Relaxed structures: P4132 Ta3Al2C(100) on Fm-3m KI(100)

1 cell of Ta3Al2C(100) on 2 of KI(100), with [001] along [001]; the film is strained by −0.4% and −0.4% in the plane and +0.4% along its normal. The learned potential PET-MAD placed the film on the substrate, for up to three pairs of terminations. DFT then relaxed up to 6 Å on each side of the interface, with the rest of the substrate held and the rest of the film rigid, and the same atoms of each slab alone.

The interface (14 Al, 7 C, 12 I, 12 K and 21 Ta atoms), relaxed in r2SCAN+rVV10:
66
Lattice="4.9589 4.9589 0 -4.9589 4.9589 0 0 0 44.8" pbc="T T F"
I 0.001 0.001 6.642
I 0.001 4.96 6.642
K -2.477 2.482 6.676
K 2.482 2.482 6.676
K -4.947 4.968 10.148
K 0.012 4.968 10.148
I 2.476 2.48 10.164
I 2.476 7.439 10.164
I 0 0 13.662
K -2.479 2.479 13.662
K 2.479 2.479 13.662
I 0 4.959 13.662
K 0 0 17.168
I -2.479 2.479 17.168
I 2.479 2.479 17.168
K 0 4.959 17.168
K 2.474 7.422 20.522
I 0.045 4.87 20.648
K -2.309 7.465 20.747
I -4.855 5.054 20.776
I 2.236 7.149 23.837
K 0.012 4.473 24.127
I -1.855 7.534 24.295
K 0.151 0.314 24.66
Ta 2.077 7.187 26.676
Al -2.081 4.894 26.932
C -0.96 1.888 27.147
Ta -0.967 7.425 27.285
Al 0.501 4.947 27.525
Ta 1.028 2.06 27.841
Ta 3.27 5.071 28.342
Al -3.962 4.2 28.504
C 2.774 2.978 28.9
Ta -1.37 3.004 29.029
Al 1.044 6.695 29.349
Ta -1.761 5.86 29.565
Ta 1.208 3.791 30.138
Al 0.354 1.005 30.331
C -0.865 4.246 30.736
Ta -0.897 8.373 30.698
Al 2.829 5.99 31.105
Ta -2.978 3.811 31.305
Ta -0.052 5.856 31.958
Al -2.844 6.701 32.112
Ta -0.459 2.982 32.502
C 0.325 7.938 32.505
Al 2.116 4.226 32.892
Ta -0.062 0.108 33.065
Ta 1.976 7.093 33.676
Al -2.146 4.933 33.881
C -0.879 1.713 34.265
Ta -0.907 7.503 34.278
Al 0.34 4.946 34.669
Ta 1.201 2.167 34.847
Ta 3.182 5.053 35.44
Al -3.914 4.251 35.651
Ta -1.365 2.969 35.955
C 2.751 2.967 36.099
Al 1.028 6.705 36.472
Ta -1.695 5.836 36.604
Ta 1.03 3.89 37.224
Al 0.498 1.018 37.578
Ta -0.848 8.46 37.566
C -0.962 4.146 37.784
Ta -2.857 3.71 38.218
Al 2.817 5.912 38.214

The strained slab of P4132 Ta3Al2C(100) alone (14 Al, 7 C and 21 Ta atoms), relaxed in r2SCAN+rVV10:
42
Lattice="4.9589 4.9589 0 -4.9589 4.9589 0 0 0 25.6" pbc="T T F"
Ta 2.19 7.205 7.049
Al -1.997 4.988 7.061
C -0.873 1.832 7.488
Al 0.61 4.926 7.763
Ta -0.758 7.414 7.752
Ta 1.124 2.044 8.083
Ta 3.371 5.048 8.64
Al -3.818 4.213 8.814
C 2.836 2.969 9.201
Ta -1.27 2.998 9.31
Al 1.155 6.681 9.653
Ta -1.66 5.838 9.851
Ta 1.297 3.779 10.435
Al 0.445 1.005 10.622
C -0.775 4.233 11.039
Ta -0.8 8.356 10.994
Al 2.923 5.975 11.403
Ta -2.886 3.802 11.601
Ta 0.049 5.845 12.259
Al -2.747 6.693 12.409
Ta -0.362 2.973 12.799
C 0.422 7.93 12.802
Al 2.213 4.218 13.189
Ta 0.035 0.1 13.362
Ta 2.073 7.085 13.973
Al -2.048 4.925 14.178
C -0.782 1.704 14.562
Ta -0.81 7.495 14.575
Al 0.437 4.937 14.965
Ta 1.298 2.159 15.144
Ta 3.279 5.044 15.736
Al -3.817 4.243 15.947
Ta -1.268 2.961 16.252
C 2.848 2.959 16.395
Al 1.125 6.696 16.769
Ta -1.598 5.827 16.901
Ta 1.128 3.882 17.521
Al 0.595 1.009 17.875
Ta -0.751 8.452 17.863
C -0.865 4.138 18.081
Ta -2.76 3.701 18.515
Al 2.914 5.903 18.511

The interface (14 Al, 7 C, 12 I, 12 K and 21 Ta atoms), relaxed in r2SCAN+rVV10:
66
Lattice="4.9589 4.9589 0 -4.9589 4.9589 0 0 0 46.08" pbc="T T F"
I 0.001 0.001 7.135
I 0.001 4.96 7.135
K -2.477 2.482 7.17
K 2.482 2.482 7.17
K -4.947 4.968 10.641
K 0.012 4.968 10.641
I 2.476 2.48 10.658
I 2.476 7.439 10.658
I 0 0 14.155
K -2.479 2.479 14.155
K 2.479 2.479 14.155
I 0 4.959 14.155
K 0 0 17.661
I -2.479 2.479 17.661
I 2.479 2.479 17.661
K 0 4.959 17.661
K -2.399 2.481 21.102
K 2.398 2.514 21.113
I -0.023 5.068 21.246
I 0.016 9.851 21.161
I -2.138 2.367 24.533
I 2.048 2.603 24.488
K 0.04 9.552 24.713
K -0.049 5.372 24.99
Ta -1.335 2.331 27.297
C -1.377 8.333 27.429
Ta 1.688 2.628 27.472
Al -2.3 4.97 27.566
Ta 4.772 4.88 28.19
Al 1.849 5.582 28.318
C 0.124 2.001 28.809
Ta -0.733 6.978 28.922
Al -3.074 3.163 29.254
Ta -0.231 4.075 29.317
Ta -3.208 6.133 30.036
Al 2.589 3.934 30.182
Ta -1.127 1.529 30.556
C -1.121 5.664 30.595
Al 0.123 8.89 30.963
Ta 0.976 6.081 31.161
Ta -1.954 4.07 31.806
Al 0.826 3.216 31.958
Ta -1.533 6.949 32.35
C 2.6 6.933 32.359
Al -4.134 5.692 32.749
Ta 3.005 4.85 32.923
Ta 0.974 7.779 33.566
Al 0.131 4.998 33.723
Ta -1.11 2.418 34.111
C -1.107 8.168 34.13
Al -2.357 4.991 34.524
Ta 1.767 2.808 34.689
Ta 4.695 4.848 35.323
Al 1.908 5.665 35.516
C 0.137 1.982 35.889
Ta -0.653 6.922 35.91
Al -3.072 3.201 36.31
Ta -0.272 4.073 36.397
Ta -3.149 6.132 37.1
Al 2.613 3.908 37.372
Ta -1.173 1.529 37.506
C -1.117 5.721 37.745
Ta 0.914 6.072 38.159
Al 0.274 8.98 38.173
Ta -1.882 3.996 38.694
Al 0.666 3.1 38.97

The strained slab of P4132 Ta3Al2C(100) alone (14 Al, 7 C and 21 Ta atoms), relaxed in r2SCAN+rVV10:
42
Lattice="4.9589 4.9589 0 -4.9589 4.9589 0 0 0 25.6" pbc="T T F"
Ta -1.231 2.408 6.986
C -1.303 8.212 6.956
Al -2.286 5.036 7.091
Ta 1.716 2.737 7.217
Ta 4.672 4.835 7.744
Al 1.837 5.66 7.961
C 0.122 1.98 8.452
Ta -0.704 6.997 8.572
Al -3.061 3.234 8.876
Ta -0.259 4.116 8.996
Ta -3.217 6.153 9.638
Al 2.576 3.975 9.813
Ta -1.129 1.558 10.211
C -1.134 5.711 10.249
Al 0.114 8.918 10.594
Ta 0.974 6.121 10.805
Ta -1.958 4.101 11.447
Al 0.819 3.245 11.595
Ta -1.542 6.982 11.992
C 2.596 6.968 12.003
Al -4.138 5.724 12.39
Ta 3.001 4.883 12.564
Ta 0.97 7.812 13.206
Al 0.127 5.03 13.364
Ta -1.114 2.451 13.751
C -1.111 8.201 13.771
Al -2.361 5.024 14.165
Ta 1.763 2.84 14.329
Ta 4.69 4.881 14.963
Al 1.904 5.698 15.157
C 0.133 2.015 15.529
Ta -0.657 6.955 15.55
Al -3.076 3.233 15.951
Ta -0.276 4.106 16.038
Ta -3.153 6.165 16.741
Al 2.608 3.94 17.013
Ta -1.178 1.562 17.147
C -1.121 5.754 17.385
Ta 0.909 6.105 17.799
Al 0.27 9.013 17.814
Ta -1.887 4.029 18.334
Al 0.661 3.133 18.61

The interface (14 Al, 7 C, 12 I, 12 K and 21 Ta atoms), relaxed in r2SCAN+rVV10:
66
Lattice="4.9589 4.9589 0 -4.9589 4.9589 0 0 0 44.8" pbc="T T F"
I 0.001 0.001 6.556
K -2.477 2.482 6.591
K 2.482 2.482 6.591
I 0.001 4.96 6.556
I 2.476 2.48 10.079
K -4.947 4.968 10.063
K 0.012 4.968 10.063
I 2.476 7.439 10.079
I 0 0 13.576
K -2.479 2.479 13.576
K 2.479 2.479 13.576
I 0 4.959 13.576
K 0 0 17.083
I -2.479 2.479 17.083
I 2.479 2.479 17.083
K 0 4.959 17.083
K 2.336 2.493 20.528
K 2.431 7.34 20.53
I -0.155 4.963 20.552
I -0.038 9.825 20.643
I 2.412 7.101 23.938
I 2.066 2.667 23.984
K -0.408 5.054 24.018
K 0.02 9.637 24.287
Al -1.091 2.136 26.659
Ta 1.492 2.899 26.867
Ta -1.35 5.02 27.504
Al -0.642 7.858 27.527
C 0.709 4.657 27.828
Ta -4.201 5.446 28.111
Al 1.938 7.819 28.291
Ta 2.722 5.009 28.523
Ta -0.107 3.036 29.259
Al -2.304 7.12 29.33
C -0.554 0.949 29.709
Ta 0.255 5.881 29.686
Al -2.317 4.632 30.129
Ta -0.165 8.756 30.301
Ta 2.792 6.716 30.936
Al 1.958 3.946 31.102
Ta 0.711 1.366 31.502
C 0.707 7.116 31.493
Al -0.529 3.954 31.912
Ta -1.371 6.722 32.066
Ta -3.402 3.805 32.714
Al 3.734 4.65 32.888
C -3.015 5.887 33.281
Ta 1.16 5.889 33.278
Al -1.224 2.171 33.663
Ta 1.55 3.012 33.829
Ta -1.368 5.035 34.462
Al -0.527 7.84 34.649
C 0.733 4.627 35.038
Ta -4.241 5.424 35.039
Al 1.969 7.866 35.433
Ta 2.818 5.073 35.603
Ta -0.156 3.016 36.255
Al -2.295 7.125 36.394
Ta 0.296 5.941 36.703
C -0.516 0.906 36.788
Al -2.206 4.585 37.321
Ta -0.17 8.743 37.474
Ta 2.824 6.547 38.045
Al 1.818 3.95 38.184
Ta 0.821 1.301 38.285
C 0.909 7.201 38.285

The strained slab of P4132 Ta3Al2C(100) alone (14 Al, 7 C and 21 Ta atoms), relaxed in r2SCAN+rVV10:
42
Lattice="4.9589 4.9589 0 -4.9589 4.9589 0 0 0 25.6" pbc="T T F"
Al -1.072 2.066 6.961
Ta 1.434 2.912 7.263
Ta -1.363 5.024 7.778
Al -0.693 7.868 7.819
C 0.684 4.677 8.17
Ta -4.207 5.44 8.446
Al 1.932 7.811 8.577
Ta 2.715 5.011 8.859
Ta -0.121 3.022 9.576
Al -2.314 7.11 9.655
C -0.562 0.939 10.045
Ta 0.236 5.878 10.005
Al -2.326 4.624 10.439
Ta -0.173 8.745 10.613
Ta 2.774 6.711 11.262
Al 1.943 3.938 11.431
Ta 0.698 1.353 11.829
C 0.696 7.109 11.816
Al -0.543 3.948 12.23
Ta -1.382 6.717 12.392
Ta -3.414 3.797 13.036
Al 3.722 4.642 13.21
C -3.027 5.879 13.603
Ta 1.148 5.881 13.6
Al -1.235 2.163 13.984
Ta 1.538 3.004 14.151
Ta -1.38 5.026 14.784
Al -0.538 7.832 14.971
C 0.721 4.619 15.36
Ta -4.253 5.416 15.362
Al 1.957 7.858 15.755
Ta 2.806 5.064 15.925
Ta -0.167 3.008 16.577
Al -2.307 7.116 16.715
Ta 0.284 5.933 17.025
C -0.528 0.898 17.11
Al -2.218 4.577 17.643
Ta -0.181 8.735 17.796
Ta 2.813 6.538 18.367
Al 1.807 3.942 18.506
Ta 0.809 1.292 18.607
C 0.898 7.192 18.607
